Relaxed point defects in SbTaO5 (P21/c)

Each is one defect in a periodic cell, named by the atoms that it adds and removes. Nearby atoms may have rearranged, and its site needn't be the most stable one. Unless it was free, the lattice is the bulk crystal's, which may come from another functional.

One interstitial Sb atom (O80Sb17Ta16, charge +5), loosely relaxed in r2SCAN:
113
Lattice="-2.6636 0 10.6343 -1.3318 -9.6698 5.3171 11.4737 0 5.3406" pbc="T T T"
O 3.959 -0.856 2.443
O 1.18 -1.57 2.948
Sb 0.437 -4.889 3.806
Sb 0.356 -0.088 3.847
O 2.176 -4.09 3.979
Ta 4.116 -0.29 4.215
O 5.857 -0.893 4.639
O -0.557 -3.256 4.659
O 3.174 -1.644 5.067
O 6.822 -3.313 5.479
O 0.473 -5.666 5.561
O 0.498 -0.808 5.595
O 4.287 -4.008 5.989
O 10.701 -1.563 5.976
Sb -0.331 -7.232 6.321
Ta 6.221 -4.795 6.518
Sb -0.22 -2.377 6.48
Ta 3.491 -7.25 6.56
Ta 6.202 -0.02 6.641
O 1.508 -3.213 6.671
Ta 3.25 -2.504 6.745
O 7.95 -0.736 6.659
O 1.471 -7.889 6.855
O -1.229 -8.82 7.307
O 5.067 -6.395 7.266
O -1.214 -4.045 7.325
O 5.145 -1.568 7.291
O 8.981 -3.216 7.709
O 2.632 -0.92 7.732
O 2.546 -5.789 7.939
O 6.12 -3.918 8.148
O -0.199 -6.464 8.21
O -0.175 -1.665 8.245
O 10.031 -5.669 8.609
O 3.639 -3.228 8.639
O 10.031 -0.832 8.613
O 3.339 -8.095 8.695
Sb 1.531 -7.234 8.774
Sb -0.882 -0.094 9.12
Ta 5.512 -7.227 9.238
Sb -0.961 -4.784 9.197
Ta 5.588 -2.375 9.223
O 7.236 -6.497 9.28
O 0.85 -4.132 9.314
O 7.317 -1.661 9.335
O 0.846 -8.931 9.382
Sb 8.985 -7.303 9.394
Ta 2.585 -0.089 9.373
Ta 2.678 -4.564 9.549
Sb 9.047 -2.497 9.466
O -1.874 -8.084 9.965
O 4.404 -5.683 9.953
O -1.901 -3.196 9.995
O 4.488 -0.858 9.968
O 8.306 -8.847 10.347
O 1.871 -6.38 10.445
O 8.326 -4.051 10.369
O 1.996 -1.616 10.404
O 5.429 -8.175 10.804
O 5.442 -3.379 10.787
O -0.811 -5.689 10.851
O -0.862 -0.768 10.905
O 2.937 -8.87 11.298
O 9.344 -6.433 11.25
O 9.391 -1.608 11.286
O 2.939 -4.028 11.385
Sb -1.568 -7.204 11.815
Sb -1.574 -2.317 11.831
Ta 4.904 -4.935 11.863
Ta 4.887 -0.057 11.856
O 0.192 -7.992 11.975
O 6.648 -5.62 11.961
O 0.163 -3.134 11.975
O 6.625 -0.753 11.987
Sb 8.35 -9.595 12.1
Sb 8.367 -4.768 12.127
Ta 1.903 -2.393 12.1
Ta 1.953 -7.366 12.241
O -2.56 -8.859 12.624
O 3.815 -6.439 12.613
O -2.567 -3.987 12.628
O 3.82 -1.59 12.611
O 7.67 -8.036 13.026
O 7.673 -3.218 13.04
O 1.328 -5.735 13.086
O 4.825 -8.745 13.522
O 4.862 -3.984 13.474
O -1.511 -6.45 13.553
O 8.752 -5.674 13.935
O 8.718 -0.831 13.936
O 2.298 -8.139 14.002
O 2.314 -3.237 13.971
Ta 4.285 -2.462 14.45
Ta 4.228 -7.193 14.581
O 5.974 -6.487 14.646
O 5.97 -1.641 14.605
O -0.48 -8.959 14.666
Ta 1.283 -4.752 14.663
Sb 7.705 -7.315 14.787
Sb 7.703 -2.444 14.782
O -3.254 -8.104 15.209
O 3.118 -5.69 15.27
O 7.013 -8.886 15.675
O 0.579 -6.353 15.672
O 7.01 -4.018 15.675
O 4.135 -8.163 16.157
O 1.614 -8.852 16.595
O 8.063 -6.419 16.593
O 5.284 -5.566 17.268
Sb 7.048 -9.626 17.426
Sb 7.032 -4.766 17.426
O 6.285 -8.065 18.296
O 3.289 -8.738 18.765

One interstitial Sb atom (O80Sb17Ta16, charge +3), loosely relaxed in r2SCAN:
113
Lattice="-2.6636 0 10.6343 -1.3318 -9.6698 5.3171 11.4737 0 5.3406" pbc="T T T"
O 3.907 -0.941 2.453
O 1.01 -1.582 2.744
Sb 0.515 -4.875 3.808
Sb 0.403 -0.073 3.822
O 2.207 -4.017 3.937
Ta 3.89 -0.011 4.028
O -0.555 -3.269 4.643
O 5.755 -0.849 4.625
O 3.284 -1.499 5.161
O 6.861 -3.384 5.491
O 0.567 -5.584 5.564
O 0.478 -0.848 5.558
O 4.341 -3.969 6.033
Sb -0.084 -7.093 6.509
Sb -0.199 -2.42 6.465
O 1.582 -8.002 6.625
Ta 6.187 -4.877 6.591
O 1.521 -3.212 6.647
Ta 3.348 -7.258 6.708
O 7.498 -1.026 6.734
Ta 3.273 -2.456 6.754
O -1.085 -8.748 7.215
Sb 9.047 -0.084 7.165
O 5.159 -6.402 7.315
O -1.199 -4.062 7.281
O 5.022 -1.537 7.362
O 9.091 -3.138 7.724
O 2.667 -5.77 7.821
O 2.571 -0.928 7.83
O 6.199 -3.867 8.136
O -0.174 -1.695 8.248
O -0.128 -6.47 8.283
O 10.059 -5.569 8.634
O 3.653 -8.127 8.689
O 3.673 -3.268 8.687
O 9.957 -0.824 8.835
Sb -0.559 -0.005 8.991
Sb -0.817 -4.896 9.123
Ta 5.549 -2.411 9.235
O 0.793 -8.949 9.271
Ta 5.419 -7.268 9.284
Sb 8.882 -7.021 9.311
O 7.137 -6.348 9.302
O 0.892 -4.067 9.284
Ta 2.648 -4.806 9.395
O 7.325 -1.673 9.382
Ta 2.788 -0.008 9.405
Sb 9.024 -2.529 9.556
O -1.905 -8.059 9.949
O -1.834 -3.339 9.897
O 4.464 -5.707 10
O 4.527 -0.845 9.988
O 8.35 -8.635 10.245
O 8.348 -4.132 10.354
O 1.945 -6.299 10.486
O 1.951 -1.46 10.474
Sb 9.873 -9.65 10.824
O 5.529 -3.359 10.808
O -1.056 -0.791 10.781
O 5.542 -8.228 10.864
O -0.828 -5.603 10.9
O 9.466 -6.41 11.222
O 2.871 -8.789 11.298
O 3.034 -3.967 11.335
O 9.383 -1.638 11.401
Sb -1.518 -7.164 11.77
Sb -1.443 -2.598 11.774
Ta 4.557 -9.616 11.899
Ta 4.878 -4.849 11.922
O 0.301 -3.23 11.927
O 0.174 -8.004 11.984
O 6.637 -5.611 12.003
Ta 2.075 -2.41 12.048
Ta 1.911 -7.19 12.086
Sb 8.399 -4.877 12.113
O 6.662 -0.739 12.057
O -2.507 -8.879 12.6
O 3.812 -6.378 12.634
O -2.523 -4.083 12.601
O 3.839 -1.528 12.631
O 7.707 -3.24 12.908
O 7.577 -7.969 13.119
O 1.282 -5.711 13.15
O 4.84 -8.731 13.493
O 4.869 -3.852 13.477
O -1.576 -6.502 13.571
O 8.752 -5.681 13.949
O 2.356 -8.093 13.977
O 2.369 -3.241 14.007
O 8.686 -0.777 14.134
Ta 4.186 -7.191 14.562
Ta 4.202 -2.357 14.604
O -0.307 -8.796 14.686
O 5.932 -6.454 14.698
Ta 1.32 -4.75 14.738
Sb 7.687 -2.678 14.686
O 6.036 -1.699 14.726
Sb 7.667 -7.236 14.873
O -3.14 -8.189 15.305
O 3.15 -5.671 15.29
O 7 -4.183 15.633
O 7.022 -8.851 15.732
O 0.652 -6.283 15.783
O 4.197 -8.158 16.149
O 8.165 -1.901 16.512
O 1.72 -8.805 16.677
O 8.077 -6.401 16.655
Ta 3.569 -9.64 17.254
O 5.314 -5.585 17.388
Sb 7.019 -4.74 17.444
Sb 7.048 -9.601 17.477
O 6.444 -7.961 18.312
O 3.565 -8.725 18.845

One interstitial Sb atom (O80Sb17Ta16, charge +4, atomic moments summing to 0.9 μB), loosely relaxed in r2SCAN:
113
Lattice="-2.6636 0 10.6343 -1.3318 -9.6698 5.3171 11.4737 0 5.3406" pbc="T T T"
O 3.893 -0.972 2.412
O 0.975 -1.555 2.827
Sb 0.478 -4.865 3.844
O 2.212 -4.042 3.92
Ta 3.776 -0.004 3.952
O -0.579 -3.21 4.611
O 5.78 -0.896 4.557
O -0.617 -8.103 4.728
O 3.324 -1.491 5.158
O 6.841 -3.423 5.467
O 0.412 -0.786 5.519
O 0.56 -5.547 5.611
Sb 11.255 -0.01 5.556
O 4.337 -4.012 5.995
Ta 5.818 -0.175 6.344
Sb -0.235 -2.374 6.422
O 7.67 -1.018 6.463
O 1.551 -7.993 6.611
Sb -0.11 -7.047 6.571
Ta 6.198 -4.927 6.573
O 1.491 -3.194 6.575
Ta 3.349 -7.3 6.68
Ta 3.239 -2.517 6.72
O -1.108 -8.755 7.229
O 5.163 -6.45 7.303
O -1.193 -3.99 7.306
O 5.071 -1.595 7.339
O 8.996 -3.161 7.715
O 2.666 -5.802 7.789
O 2.603 -0.978 7.797
O 6.198 -3.933 8.13
O -0.161 -1.688 8.217
O -0.173 -6.435 8.342
O 3.672 -3.306 8.637
O 9.797 -0.66 8.58
O 3.635 -8.175 8.661
O 10.039 -5.594 8.696
Sb -0.536 -0.014 8.994
Sb -1.06 -9.662 9.1
O 0.725 -8.939 9.24
Sb -0.822 -4.825 9.174
Ta 5.55 -2.477 9.228
Ta 5.43 -7.339 9.254
O 0.92 -4.054 9.29
O 7.271 -1.625 9.294
O 7.144 -6.435 9.359
Ta 2.654 -4.848 9.369
Ta 2.81 -0.067 9.381
Sb 8.908 -7.061 9.486
Sb 8.997 -2.431 9.477
O -1.896 -7.972 10.021
O 4.48 -5.756 9.974
O -1.842 -3.259 9.984
O 4.537 -0.915 9.971
O 8.347 -4.019 10.371
O 1.971 -1.499 10.442
O 1.952 -6.339 10.457
O 8.246 -8.775 10.751
O 5.555 -3.394 10.814
O -1.027 -0.777 10.83
O 5.618 -8.27 10.871
O -0.827 -5.557 10.95
O 2.925 -8.814 11.223
O 9.443 -6.333 11.315
O 3.049 -4.013 11.307
O 9.363 -1.55 11.333
Sb -1.468 -7.136 11.836
Ta 4.907 -4.919 11.864
O 0.29 -3.237 11.942
Sb -1.464 -2.572 11.872
Ta 4.907 -0.032 11.899
O 0.215 -8.021 12.012
O 6.683 -5.592 11.997
Ta 2.072 -2.468 12.02
O 6.681 -0.74 12.001
Ta 1.956 -7.225 12.06
Sb 8.408 -4.752 12.137
Sb 7.112 -9.237 12.646
O -2.53 -8.822 12.64
O 3.878 -6.477 12.588
O 3.846 -1.581 12.602
O -2.553 -4.059 12.659
O 7.702 -3.158 12.962
O 1.343 -5.772 13.142
O 7.991 -7.697 13.183
O 5.259 -8.853 13.319
O 4.862 -3.955 13.456
O -1.544 -6.492 13.638
O 2.533 -8.238 13.877
O 8.751 -5.497 14.046
O 2.357 -3.285 13.969
O 8.654 -0.763 14.216
Ta 4.215 -7.225 14.521
Ta 4.242 -2.469 14.527
O 5.952 -6.457 14.627
O 6.004 -1.733 14.636
O -0.251 -8.812 14.674
Ta 1.303 -4.776 14.719
Sb 7.685 -2.645 14.768
Sb 7.731 -7.055 14.979
O 3.197 -5.76 15.259
O 7.035 -8.719 15.744
O 7.007 -4.171 15.7
O 0.672 -6.322 15.756
O 4.239 -8.249 16.058
O 1.743 -8.83 16.631
O 8.06 -1.807 16.633
O 8.075 -6.361 16.786
O 5.306 -5.637 17.364
Sb 7.042 -9.55 17.47
Sb 6.991 -4.744 17.519
O 6.323 -8.074 18.514
O 3.552 -8.777 18.812

One interstitial Sb atom (O80Sb17Ta16, charge +2, atomic moments summing to 0.9 μB), loosely relaxed in r2SCAN:
113
Lattice="-2.6636 0 10.6343 -1.3318 -9.6698 5.3171 11.4737 0 5.3406" pbc="T T T"
O 3.912 -0.937 2.451
O 1.011 -1.579 2.762
Sb 0.514 -4.874 3.811
Sb 0.408 -0.067 3.83
O 2.214 -4.018 3.942
Ta 3.894 -0.005 4.027
O -0.555 -3.273 4.644
O 5.758 -0.848 4.627
O 3.291 -1.498 5.16
O 6.854 -3.38 5.494
O 0.567 -5.579 5.571
O 0.482 -0.849 5.567
O 4.341 -3.968 6.031
Sb -0.094 -7.089 6.512
Sb -0.195 -2.427 6.464
O 1.581 -7.996 6.627
Ta 6.188 -4.878 6.591
O 1.534 -3.217 6.644
Ta 3.345 -7.262 6.709
O 7.502 -1.021 6.742
Ta 3.276 -2.456 6.75
O -1.078 -8.748 7.217
Sb 9.064 -0.094 7.179
O 5.16 -6.402 7.315
O -1.206 -4.063 7.284
O 5.027 -1.538 7.363
O 9.085 -3.137 7.725
O 2.671 -5.769 7.82
O 2.578 -0.927 7.828
O 6.194 -3.871 8.138
O -0.157 -1.699 8.243
O -0.122 -6.465 8.289
O 10.062 -5.571 8.631
O 3.655 -8.125 8.686
O 3.67 -3.268 8.685
O 9.946 -0.827 8.863
Sb -0.54 0 8.982
Sb -0.824 -4.894 9.126
Ta 5.547 -2.411 9.237
O 0.809 -8.942 9.279
Ta 5.428 -7.263 9.282
Sb 8.898 -7.033 9.317
O 7.144 -6.363 9.298
O 0.894 -4.069 9.286
Ta 2.646 -4.805 9.393
O 7.316 -1.678 9.383
Ta 2.791 -0.006 9.403
Sb 9.021 -2.532 9.559
O -1.905 -8.058 9.944
O -1.834 -3.341 9.896
O 4.466 -5.707 9.997
O 4.532 -0.846 9.992
O 8.346 -8.654 10.228
O 8.341 -4.136 10.348
O 1.951 -6.3 10.485
O 1.957 -1.461 10.472
Sb 9.877 -9.655 10.821
O 5.524 -3.36 10.809
O -1.052 -0.795 10.788
O 5.537 -8.225 10.862
O -0.822 -5.604 10.902
O 9.448 -6.408 11.234
O 2.876 -8.79 11.298
O 3.034 -3.968 11.331
O 9.38 -1.647 11.403
Sb -1.52 -7.165 11.772
Sb -1.435 -2.592 11.785
Ta 4.567 -9.618 11.9
Ta 4.875 -4.852 11.922
O 0.317 -3.238 11.94
O 0.184 -8.002 11.984
O 6.626 -5.617 11.997
Ta 2.073 -2.413 12.047
O 6.651 -0.74 12.046
Ta 1.913 -7.194 12.084
Sb 8.391 -4.878 12.11
O -2.507 -8.863 12.585
O 3.814 -6.379 12.633
O -2.52 -4.078 12.605
O 3.841 -1.529 12.634
O 7.686 -3.251 12.9
O 7.557 -7.973 13.116
O 1.289 -5.714 13.151
O 4.836 -8.731 13.494
O 4.86 -3.857 13.477
O -1.563 -6.498 13.575
O 8.746 -5.686 13.949
O 2.362 -8.093 13.974
O 2.365 -3.241 14.005
O 8.67 -0.793 14.13
Ta 4.187 -7.19 14.564
Ta 4.2 -2.356 14.604
O -0.279 -8.786 14.689
O 5.926 -6.451 14.692
Ta 1.319 -4.749 14.736
Sb 7.685 -2.666 14.677
O 6.017 -1.698 14.716
Sb 7.666 -7.235 14.868
O -3.161 -8.159 15.316
O 3.151 -5.671 15.29
O 6.991 -4.17 15.626
O 7.006 -8.844 15.724
O 0.656 -6.282 15.785
O 4.192 -8.156 16.15
O 8.164 -1.903 16.506
O 8.072 -6.39 16.649
O 1.719 -8.806 16.676
Ta 3.567 -9.644 17.254
O 5.307 -5.579 17.38
Sb 7.02 -4.736 17.438
Sb 7.046 -9.602 17.47
O 6.435 -7.961 18.304
O 3.558 -8.727 18.845

O in place of one Ta atom (O81Sb16Ta15, charge -1), loosely relaxed in r2SCAN:
112
Lattice="-2.6636 0 10.6343 -1.3318 -9.6698 5.3171 11.4737 0 5.3406" pbc="T T T"
O 3.961 -0.891 2.472
O 1.148 -1.624 2.927
Sb 0.452 -4.901 3.83
Sb 0.442 -0.055 3.825
O 2.198 -4.13 4.023
O 5.827 -0.859 4.631
O -0.554 -3.25 4.668
O 3.341 -1.491 5.146
O 3.132 -6.416 5.44
O 6.861 -3.358 5.426
O 0.473 -5.65 5.572
O 0.458 -0.787 5.58
O 4.346 -4.001 6.01
O 10.717 -1.621 5.994
Sb -0.187 -7.238 6.486
Sb -0.206 -2.358 6.495
Ta 6.191 -4.875 6.591
O 1.528 -3.128 6.639
O 1.454 -8.126 6.662
O 2.94 -6.645 6.704
O 7.952 -0.771 6.679
Ta 3.292 -2.345 6.778
O -1.274 -8.872 7.336
O -1.213 -4.015 7.331
O 5.181 -1.583 7.298
O 5.337 -6.341 7.407
O 2.575 -5.548 7.397
O 9.027 -3.217 7.736
O 2.678 -0.911 7.845
O 6.244 -3.87 8.136
O -0.171 -6.445 8.232
O -0.205 -1.611 8.246
O 10.05 -5.665 8.644
O 3.67 -3.348 8.642
O 10.043 -0.848 8.659
O 3.673 -8.109 8.862
Ta 5.452 -7.295 9.121
Sb -0.9 -0.035 9.142
Sb -0.86 -4.905 9.152
Ta 5.563 -2.381 9.201
O 0.828 -8.911 9.333
O 0.908 -4.147 9.258
Ta 2.615 -9.572 9.386
O 7.275 -6.553 9.371
O 7.323 -1.666 9.352
Sb 8.994 -7.327 9.487
Ta 2.685 -4.782 9.55
Sb 9.045 -2.485 9.493
O 4.515 -0.908 9.914
O -1.901 -8.074 9.976
O 4.459 -5.692 9.96
O -1.867 -3.257 9.978
O 8.351 -8.912 10.402
O 8.358 -4.056 10.395
O 1.928 -1.541 10.41
O 1.966 -6.367 10.452
O 5.491 -3.384 10.787
O 5.512 -8.154 10.858
O -0.848 -5.643 10.907
O -0.875 -0.804 10.888
O 9.401 -6.45 11.32
O 2.943 -3.993 11.285
O 9.386 -1.609 11.312
O 2.958 -8.833 11.376
Ta 4.872 -9.644 11.847
Sb -1.556 -7.216 11.803
Sb -1.548 -2.368 11.808
Ta 4.79 -0.012 11.84
Ta 4.923 -4.889 11.876
O 6.615 -0.772 11.938
O 0.184 -7.999 11.967
O 6.666 -5.603 12.008
O 0.187 -3.166 11.966
Ta 1.953 -7.28 12.089
Sb 8.407 -4.807 12.143
Ta 1.929 -2.343 12.053
Sb 8.348 -9.636 12.154
O -2.583 -8.853 12.625
O 3.807 -6.383 12.609
O -2.55 -4.017 12.643
O 3.805 -1.614 12.592
O 7.657 -8.065 13.058
O 7.689 -3.249 13.05
O 1.291 -5.815 13.254
O 4.811 -3.912 13.437
O 4.818 -8.756 13.488
O -1.522 -6.463 13.552
O 2.329 -8.101 13.99
O 8.731 -5.675 13.97
O 2.293 -3.268 13.962
O 8.708 -0.842 13.959
Ta 4.188 -7.248 14.542
Ta 4.232 -2.357 14.534
O -0.498 -8.91 14.603
O 5.955 -6.498 14.623
O 6 -1.673 14.629
Ta 1.272 -9.576 14.815
Sb 7.69 -7.302 14.799
Ta 1.358 -4.703 14.755
Sb 7.729 -2.482 14.793
O -3.265 -8.086 15.261
O 3.066 -5.731 15.299
O 7.019 -8.872 15.701
O 7.043 -4.044 15.705
O 4.216 -8.16 16.136
O 1.766 -8.963 16.564
O 8.052 -6.428 16.621
O 5.319 -5.583 17.276
Sb 6.99 -9.635 17.446
Sb 7.036 -4.787 17.461
O 6.327 -8.067 18.363
O 3.506 -8.831 18.816

O in place of one Ta atom (O81Sb16Ta15, charge -3), loosely relaxed in r2SCAN:
112
Lattice="-2.6636 0 10.6343 -1.3318 -9.6698 5.3171 11.4737 0 5.3406" pbc="T T T"
O 4.005 -0.924 2.481
O 1.136 -1.615 2.934
Sb 0.464 -4.857 3.802
Sb 0.458 -0.031 3.826
O 2.197 -4.079 3.992
O 5.837 -0.868 4.648
O -0.564 -3.211 4.651
O 3.341 -1.504 5.161
O 6.826 -3.362 5.466
O 0.464 -5.535 5.568
O 0.474 -0.775 5.577
O 4.287 -4.071 6.03
O 10.72 -1.596 5.998
O 2.861 -6.991 6.172
O 1.817 -7.93 6.312
Sb -0.093 -7.133 6.485
Sb -0.213 -2.35 6.485
Ta 6.158 -4.901 6.602
O 1.518 -3.121 6.651
O 7.977 -0.753 6.688
Ta 3.306 -2.392 6.784
O -1.229 -8.862 7.333
O -1.22 -3.998 7.327
O 5.195 -1.591 7.274
O 5.306 -6.364 7.402
O 9.018 -3.208 7.737
O 2.69 -0.929 7.835
O 2.283 -5.612 7.858
O 6.241 -3.887 8.141
O -0.238 -1.614 8.235
O -0.269 -6.456 8.272
O 10.044 -5.638 8.65
O 3.711 -3.286 8.658
O 10.047 -0.827 8.663
O 3.685 -8.136 8.872
Ta 5.414 -7.255 9.144
Sb -0.909 -0.029 9.13
O 0.86 -8.899 9.244
Sb -0.835 -4.845 9.176
Ta 5.535 -2.399 9.217
O 7.312 -1.654 9.336
Ta 2.653 -9.622 9.373
O 7.269 -6.55 9.383
Ta 2.633 -4.837 9.351
Sb 9.005 -7.297 9.503
O 0.839 -4.005 9.471
Sb 9.03 -2.46 9.489
O 4.529 -0.898 9.903
O -1.907 -8.066 9.98
O 4.471 -5.683 9.982
O -1.895 -3.216 9.989
O 8.38 -8.893 10.406
O 8.361 -4.03 10.407
O 1.957 -1.557 10.436
O 1.967 -6.328 10.525
O 5.521 -3.362 10.809
O 5.527 -8.165 10.858
O -0.9 -5.622 10.919
O -0.859 -0.762 10.901
O 9.419 -6.416 11.32
O 9.381 -1.577 11.309
O 2.974 -8.847 11.379
O 3.008 -3.978 11.432
Sb -1.556 -7.209 11.802
Sb -1.54 -2.34 11.808
Ta 4.877 -9.651 11.856
Ta 4.846 -4.865 11.881
Ta 4.77 -0.005 11.881
O 0.176 -8.003 11.956
O 6.637 -5.569 12.008
O 0.168 -3.159 12.008
Ta 1.965 -2.456 12.039
O 6.614 -0.764 11.95
Ta 1.965 -7.29 12.076
Sb 8.37 -9.612 12.16
Sb 8.38 -4.797 12.152
O -2.591 -8.845 12.614
O 3.827 -6.412 12.629
O -2.568 -3.987 12.63
O 3.822 -1.61 12.623
O 7.685 -8.035 13.058
O 7.696 -3.217 13.057
O 1.305 -5.79 13.193
O 4.843 -8.77 13.499
O -1.561 -6.447 13.539
O 4.843 -3.928 13.486
O 2.348 -8.119 13.994
O 8.708 -5.632 13.992
O 2.292 -3.295 14.019
O 8.695 -0.819 13.967
O -0.485 -8.983 14.531
Ta 4.198 -2.401 14.545
Ta 4.178 -7.264 14.553
O 5.946 -6.492 14.631
O 5.97 -1.67 14.653
Ta 1.297 -9.61 14.806
Sb 7.689 -7.266 14.799
Ta 1.317 -4.801 14.762
Sb 7.703 -2.463 14.802
O -3.226 -8.056 15.26
O 3.093 -5.739 15.297
O 0.371 -6.608 15.481
O 7.02 -8.846 15.7
O 7.023 -4.028 15.716
O 4.226 -8.169 16.152
O 1.776 -8.99 16.561
O 8.033 -6.42 16.63
O 5.305 -5.589 17.284
Sb 6.979 -9.613 17.446
Sb 7.018 -4.783 17.465
O 6.337 -8.046 18.378
O 3.518 -8.807 18.827

O in place of one Ta atom (O81Sb16Ta15, charge -2, atomic moments summing to 0.9 μB), loosely relaxed in r2SCAN:
112
Lattice="-2.6636 0 10.6343 -1.3318 -9.6698 5.3171 11.4737 0 5.3406" pbc="T T T"
O 4.004 -0.915 2.482
O 1.147 -1.609 2.921
Sb 0.452 -4.876 3.81
Sb 0.47 -0.03 3.822
O 2.202 -4.145 4.043
O -0.55 -3.22 4.644
O 5.838 -0.858 4.646
O 3.347 -1.51 5.161
O 6.83 -3.358 5.454
O 0.42 -5.58 5.576
O 0.475 -0.778 5.571
O 4.3 -4.068 6.032
O 10.732 -1.593 6.002
O 2.739 -7.145 6.221
O 1.567 -8.031 6.428
Sb -0.228 -7.162 6.458
Sb -0.199 -2.355 6.479
Ta 6.164 -4.891 6.612
O 1.527 -3.132 6.646
O 7.975 -0.751 6.686
Ta 3.311 -2.383 6.791
O -1.201 -8.836 7.301
O -1.225 -4.008 7.315
O 5.195 -1.585 7.277
O 5.313 -6.367 7.391
O 9.038 -3.197 7.729
O 2.473 -5.594 7.813
O 2.684 -0.916 7.821
O 6.245 -3.886 8.149
O -0.197 -6.467 8.227
O -0.222 -1.612 8.228
O 10.039 -5.641 8.645
O 10.07 -0.807 8.645
O 3.717 -3.258 8.676
O 3.676 -8.13 8.862
Ta 5.392 -7.248 9.138
Sb -0.838 -4.874 9.142
Sb -0.891 -0.034 9.129
Ta 5.542 -2.39 9.22
O 0.864 -8.901 9.27
Ta 2.642 -4.825 9.349
O 7.326 -1.65 9.33
Ta 2.649 -9.628 9.38
O 7.252 -6.529 9.373
O 0.833 -4.031 9.396
Sb 8.967 -7.295 9.478
Sb 9.039 -2.461 9.484
O 4.537 -0.885 9.908
O -1.893 -8.066 9.966
O 4.467 -5.671 9.991
O -1.883 -3.226 9.982
O 8.374 -8.898 10.393
O 8.37 -4.032 10.396
O 1.952 -1.556 10.41
O 1.962 -6.31 10.525
O 5.53 -3.352 10.816
O 5.52 -8.158 10.855
O -0.88 -5.637 10.889
O -0.858 -0.779 10.887
O 9.368 -6.427 11.312
O 9.397 -1.587 11.301
O 2.973 -8.833 11.384
O 3.014 -3.958 11.443
Sb -1.547 -7.209 11.794
Sb -1.525 -2.354 11.804
Ta 4.877 -9.64 11.854
Ta 4.845 -4.849 11.884
O 0.18 -8 11.963
O 6.634 -5.562 12.017
O 0.187 -3.165 12.005
Ta 1.973 -2.427 12.021
O 6.627 -0.763 11.953
Sb 8.367 -9.617 12.146
Ta 1.967 -7.275 12.075
Sb 8.365 -4.776 12.147
O -2.581 -8.842 12.621
O 3.815 -6.395 12.638
O -2.551 -4 12.633
O 3.823 -1.6 12.627
O 7.703 -8.037 13.049
O 7.698 -3.201 13.057
O 1.288 -5.813 13.25
O 4.837 -8.759 13.502
O -1.557 -6.452 13.537
O 4.839 -3.913 13.495
O 2.34 -8.108 14.012
O 8.732 -5.644 13.972
O 2.293 -3.264 14.007
O 8.712 -0.812 13.966
O -0.476 -8.955 14.567
Ta 4.186 -7.26 14.551
O 5.959 -6.495 14.628
Ta 4.239 -2.371 14.552
Ta 1.376 -4.722 14.748
O 6.002 -1.652 14.663
Ta 1.31 -9.617 14.793
Sb 7.695 -7.279 14.795
Sb 7.729 -2.459 14.807
O -3.25 -8.049 15.274
O 3.054 -5.743 15.305
O 7.036 -8.858 15.696
O 0.157 -6.654 15.68
O 7.038 -4.026 15.708
O 4.225 -8.156 16.154
O 1.777 -8.992 16.561
O 8.047 -6.422 16.62
Ta 3.455 -9.668 17.202
O 5.313 -5.579 17.277
Sb 6.991 -9.618 17.443
Sb 7.027 -4.779 17.457
O 6.345 -8.042 18.361
O 3.518 -8.798 18.831
